Relaxed surfaces of NiLi3Mg4 (P4/mmm)

Miller indices refer to the conventional cell with roughly a = 6.8 Å, c = 3.1 Å. A slab's termination, or an adsorbate's site, needn't be the most stable one. Unless it was free, the lattice is the bulk crystal's, which may come from another functional.

A (100) slab (6 Li, 8 Mg and 2 Ni atoms), relaxed in r2SCAN with the first 8 atoms held:
16
Lattice="3.2086 0 0 0 6.7508 0 0 0 25.964" pbc="T T F"
Mg 1.604 1.518 10.196
Mg 1.604 5.233 10.196
Li 0 0 12.053
Li 0 3.375 12.053
Mg 1.604 1.518 13.911
Mg 1.604 5.233 13.911
Ni 0 0 15.429
Li 0 3.375 15.429
Mg 1.604 1.502 7.18
Mg 1.604 5.249 7.18
Ni 0 0 8.632
Li 0 3.375 8.657
Mg 1.604 1.493 16.963
Mg 1.604 5.258 16.963
Li 0 3.375 18.816
Li 0 0 19.087

A (100) slab (12 Li, 16 Mg and 4 Ni atoms), relaxed in r2SCAN:
32
Lattice="3.2086 0 0 0 13.5016 0 0 0 27.8216" pbc="T T F"
Li 0 6.791 6.931
Li 0 9.97 7.333
Mg 1.604 8.077 9.045
Mg 1.604 12.197 8.979
Mg 1.604 1.652 9.098
Mg 1.604 5.109 9.069
Li 0 10.172 10.371
Ni 0 0.121 10.534
Ni 0 6.63 10.595
Li 0 3.375 10.655
Mg 1.604 8.255 12.006
Mg 1.604 12.029 12.009
Mg 1.604 1.557 12.141
Mg 1.604 5.186 12.138
Li 0 10.135 13.807
Li 0 0.005 13.93
Li 0 6.756 13.892
Li 0 3.384 14.015
Mg 1.604 8.308 15.68
Mg 1.604 11.936 15.683
Mg 1.604 1.504 15.815
Mg 1.604 5.278 15.813
Li 0 10.126 17.166
Ni 0 13.38 17.227
Ni 0 6.872 17.287
Li 0 3.421 17.45
Mg 1.604 8.402 18.723
Mg 1.604 1.326 18.777
Mg 1.604 5.446 18.842
Mg 1.604 11.86 18.752
Li 0 3.219 20.489
Li 0 0.04 20.89

A (110) slab (9 Li, 12 Mg and 3 Ni atoms), relaxed in r2SCAN with the first 12 atoms held:
24
Lattice="3.2086 0 0 0 9.5471 0 0 0 28.4003" pbc="T T F"
Mg 1.604 4.774 11.693
Li 0 2.387 11.934
Li 0 7.16 11.934
Mg 1.604 0 12.174
Ni 0 0 14.32
Mg 1.604 2.147 14.32
Li 0 4.774 14.32
Mg 1.604 7.401 14.32
Mg 1.604 0 16.467
Li 0 2.387 16.707
Li 0 7.16 16.707
Mg 1.604 4.774 16.947
Li 0 1.889 7.094
Li 0 7.658 7.094
Mg 1.604 4.774 7.47
Li 0 0 9.497
Mg 1.604 2.642 9.565
Ni 0 4.774 9.585
Mg 1.604 6.905 9.565
Li 0 0 18.995
Mg 1.604 2.635 19.068
Ni 0 4.774 19.077
Mg 1.604 6.912 19.068
Mg 1.604 4.774 21.07

A (210) slab (12 Li, 16 Mg and 4 Ni atoms), relaxed in r2SCAN with the first 15 atoms held:
32
Lattice="3.2086 0 0 0 15.0952 0 0 0 28.4325" pbc="T T F"
Li 0 0 11.689
Li 0 7.548 11.689
Mg 1.604 2.34 12.215
Mg 1.604 10.04 12.519
Li 0 4.529 13.198
Ni 0 12.076 13.198
Mg 1.604 14.113 13.877
Mg 1.604 6.717 14.181
Li 0 1.51 14.708
Li 0 9.057 14.708
Mg 1.604 11.397 15.234
Mg 1.604 4.002 15.538
Ni 0 6.038 16.217
Li 0 13.586 16.217
Mg 1.604 8.074 16.896
Li 0 1.209 7.031
Mg 1.604 3.552 8.238
Li 0 13.514 8.646
Mg 1.604 0.893 9.527
Li 0 10.405 9.929
Ni 0 2.984 10.212
Mg 1.604 5.018 10.818
Mg 1.604 12.722 11.156
Mg 1.604 0.758 17.136
Li 0 3.077 17.697
Li 0 10.689 17.773
Mg 1.604 5.382 18.212
Mg 1.604 13.216 18.546
Ni 0 0.243 19.199
Mg 1.604 2.23 19.846
Li 0 11.992 20.752
Mg 1.604 14.639 21.131

A (310) slab (15 Li, 20 Mg and 5 Ni atoms), relaxed in r2SCAN with the first 21 atoms held:
40
Lattice="3.2086 0 0 0 21.3479 0 0 0 27.9812" pbc="T T F"
Mg 1.604 5.23 11.43
Mg 1.604 12.594 12.175
Li 0 7.472 12.282
Li 0 18.146 12.282
Mg 1.604 2.35 12.39
Mg 1.604 9.714 13.135
Ni 0 4.27 13.349
Li 0 14.944 13.349
Mg 1.604 20.173 13.564
Mg 1.604 6.189 14.309
Li 0 1.067 14.417
Li 0 11.741 14.417
Mg 1.604 17.293 14.524
Mg 1.604 3.31 15.269
Li 0 8.539 15.484
Ni 0 19.213 15.484
Mg 1.604 13.769 15.699
Mg 1.604 21.133 16.444
Li 0 5.337 16.552
Li 0 16.011 16.552
Mg 1.604 10.889 16.659
Mg 1.604 17.612 7.255
Mg 1.604 14.84 8.191
Ni 0 16.788 9.059
Mg 1.604 11.593 9.316
Mg 1.604 18.773 9.961
Li 0 13.779 10.187
Mg 1.604 8.755 10.281
Mg 1.604 15.99 11.048
Ni 0 10.643 11.181
Li 0 21.214 11.24
Mg 1.604 18.285 17.409
Li 0 2.144 17.615
Ni 0 12.825 17.583
Li 0 9.1 18.507
Mg 1.604 14.716 18.576
Li 0 20.384 18.939
Mg 1.604 11.801 19.443
Li 0 17.076 19.757
Li 0 13.997 20.969
